Relaxed point defects in Fe2CoSn (F-43m)

Each is one defect in a periodic cell, named by the atoms that it adds and removes. Nearby atoms may have rearranged, and its site needn't be the most stable one. Unless it was free, the lattice is the bulk crystal's, which may come from another functional.

V in place of one Fe atom (Co16Fe31Sn16V, net moment 96.9 μB), relaxed in r2SCAN:
64
Lattice="-5.9715 5.9715 -5.9715 5.9715 5.9715 -5.9715 5.9715 -5.9715 -5.9715" pbc="T T T"
Fe 4.466 4.465 -16.404
Co 3.014 3.012 -14.952
Fe 5.963 2.981 -14.92
Fe 2.983 5.961 -14.92
Sn 1.547 1.545 -13.485
Fe 4.482 1.494 -13.433
Sn 7.463 1.488 -13.428
Fe 1.495 4.481 -13.433
Sn 4.489 4.488 -13.429
Sn 1.49 7.461 -13.428
V 0.005 0.002 -11.941
Co 2.961 0.002 -11.942
Fe 5.975 0.002 -11.942
Co 8.989 0.002 -11.942
Co 0.004 2.96 -11.942
Fe 2.997 2.995 -11.929
Co 5.975 2.988 -11.942
Fe 0.004 5.974 -11.942
Co 2.99 5.974 -11.942
Co 0.004 8.987 -11.942
Fe 4.482 -1.489 -10.45
Sn 7.463 -1.484 -10.455
Sn 4.487 1.488 -10.455
Fe 7.468 1.494 -10.45
Fe -1.488 4.481 -10.45
Sn 1.49 4.485 -10.455
Sn -1.482 7.461 -10.456
Fe 1.495 7.466 -10.45
Sn 1.547 -1.541 -10.399
Sn -1.539 1.545 -10.399
Fe 1.513 1.512 -10.432
Fe 4.484 4.482 -10.449
Fe 5.963 -2.976 -8.963
Co 0.004 0.002 -8.984
Co 5.975 0.002 -8.956
Co 2.966 2.965 -8.979
Fe 5.988 2.981 -8.963
Fe -2.975 5.961 -8.963
Co 0.004 5.974 -8.956
Fe 2.982 5.986 -8.963
Co 3.014 -3.008 -8.932
Fe 2.997 0.015 -8.949
Co -3.006 3.012 -8.932
Fe 0.016 2.995 -8.949
Fe 4.466 -4.46 -7.479
Fe 1.495 -1.489 -7.463
Sn 4.489 -1.485 -7.456
Fe -1.488 1.494 -7.463
Sn 1.49 1.488 -7.458
Fe 4.484 1.495 -7.462
Sn 4.433 4.431 -7.512
Fe -4.458 4.464 -7.479
Sn -1.484 4.488 -7.456
Fe 1.497 4.482 -7.462
Fe 2.982 -2.976 -5.983
Fe 0.004 0.002 -5.97
Co 2.99 0.002 -5.97
Fe -2.975 2.981 -5.983
Co 0.004 2.988 -5.97
Fe 2.982 2.981 -5.958
Sn 1.49 -1.484 -4.482
Sn -1.482 1.488 -4.483
Fe 1.495 1.494 -4.478
Co 0.004 0.002 -2.957

V in place of one Co atom (Co15Fe32Sn16V, net moment 98.5 μB), relaxed in r2SCAN:
64
Lattice="-5.9715 5.9715 -5.9715 5.9715 5.9715 -5.9715 5.9715 -5.9715 -5.9715" pbc="T T T"
Fe 4.48 4.48 -16.419
Co 5.96 5.96 -14.941
Sn 1.5 1.5 -13.437
Sn 4.472 4.472 -13.437
Fe 7.463 4.476 -13.435
Fe 4.476 7.463 -13.435
Co 5.983 2.998 -11.954
Co 2.998 5.983 -11.954
Fe 0.021 0.021 -11.922
Co 8.945 0.011 -11.932
Fe 2.986 2.986 -11.904
Fe 5.951 5.951 -11.922
Co 0.011 8.945 -11.932
Sn 4.537 1.435 -10.508
Fe 1.478 1.478 -10.465
Fe 7.467 1.492 -10.451
Sn 1.435 4.537 -10.508
Fe 4.493 4.493 -10.465
Fe 1.492 7.467 -10.451
Sn 1.5 -1.494 -10.443
Sn -1.494 1.5 -10.443
Sn 7.465 4.472 -10.443
Sn 4.472 7.465 -10.443
Fe 2.986 0.039 -8.957
Fe 8.957 0 -8.957
Fe 0.039 2.986 -8.957
V 2.986 2.986 -8.957
Fe 5.933 2.986 -8.957
Fe 2.986 5.933 -8.957
Fe 0 8.957 -8.957
Co 5.983 -0.011 -8.945
Co -0.011 5.983 -8.945
Fe 4.48 -4.476 -7.463
Sn 4.472 -1.494 -7.471
Fe 7.463 -1.492 -7.467
Fe 4.493 1.478 -7.45
Sn 7.465 1.5 -7.471
Fe -4.476 4.48 -7.463
Sn -1.494 4.472 -7.471
Fe 1.478 4.493 -7.45
Fe -1.492 7.463 -7.467
Sn 1.5 7.465 -7.471
Sn 1.435 1.435 -7.406
Sn 4.537 4.537 -7.406
Fe 2.986 -2.986 -5.972
Co 5.96 -2.998 -5.983
Co 2.998 -0.011 -5.96
Fe 5.951 0.021 -5.992
Fe -2.986 2.986 -5.972
Co -0.011 2.998 -5.96
Fe 2.986 2.986 -6.01
Co -2.998 5.96 -5.983
Fe 0.021 5.951 -5.992
Fe 4.476 -1.492 -4.48
Fe 1.492 1.492 -4.476
Sn 4.472 1.5 -4.478
Fe -1.492 4.476 -4.48
Sn 1.5 4.472 -4.478
Co 2.986 -2.986 -2.986
Co 0.011 0.011 -2.998
Fe 2.986 0 -2.986
Co -2.986 2.986 -2.986
Fe 0 2.986 -2.986
Co 2.986 2.986 -2.986

V in place of one Sn atom (Co16Fe32Sn15V, net moment 101.2 μB), relaxed in r2SCAN:
64
Lattice="-5.9715 5.9715 -5.9715 5.9715 5.9715 -5.9715 5.9715 -5.9715 -5.9715" pbc="T T T"
Fe 4.484 4.482 -16.421
Fe 4.481 1.495 -13.435
Fe 1.497 4.48 -13.435
Sn 4.482 4.48 -13.436
Co 2.994 0.01 -11.934
Fe 5.973 0.008 -11.936
Co 0.011 2.992 -11.934
Fe 2.984 2.982 -11.94
Co 5.98 2.982 -11.946
Fe 8.955 2.986 -11.936
Fe 0.01 5.972 -11.936
Co 2.984 5.978 -11.945
Fe 2.988 8.953 -11.936
Fe 7.473 1.491 -10.453
Sn 10.461 1.478 -10.466
Fe 1.493 7.47 -10.452
Sn 1.48 10.46 -10.465
Fe 4.481 -1.491 -10.449
Fe 1.502 1.501 -10.443
Sn 4.49 1.514 -10.43
Fe -1.49 4.48 -10.449
Sn 1.515 4.489 -10.43
Fe 4.484 4.481 -10.448
Sn 7.451 4.474 -10.434
Sn 4.476 7.45 -10.434
Co 0.011 0.009 -8.952
Fe 2.984 0.003 -8.962
Co 5.98 -0.002 -8.961
Fe 8.955 0.008 -8.957
Fe 0.004 2.982 -8.962
Co 0 5.978 -8.961
Fe 0.01 8.953 -8.957
Co 3.041 3.041 -8.903
Fe 5.885 3.081 -8.863
Fe 3.083 5.882 -8.863
Co 5.924 5.923 -8.905
Fe 4.484 -4.477 -7.462
Fe 1.497 -1.491 -7.464
Sn 4.482 -1.493 -7.464
Fe -1.49 1.495 -7.464
Sn 1.514 1.513 -7.455
Fe 4.484 1.496 -7.463
Sn 7.451 1.51 -7.47
Fe -4.475 4.481 -7.462
Sn -1.492 4.48 -7.464
Fe 1.497 4.482 -7.462
V 4.485 4.482 -7.462
Sn 1.512 7.449 -7.47
Fe 3.083 3.081 -6.062
Fe 5.886 5.884 -6.06
Fe 0.01 0.008 -5.972
Co 2.985 -0.001 -5.966
Co 0 2.984 -5.966
Co 5.924 3.038 -6.021
Co 3.04 5.922 -6.021
Fe 1.494 1.492 -4.474
Sn 4.476 1.51 -4.494
Sn 1.512 4.474 -4.494
Co 2.991 -2.99 -2.991
Fe 2.988 0.008 -2.991
Co -2.988 2.989 -2.99
Fe 0.01 2.987 -2.991
Co 2.984 2.983 -2.984
Sn 1.48 1.479 -1.484
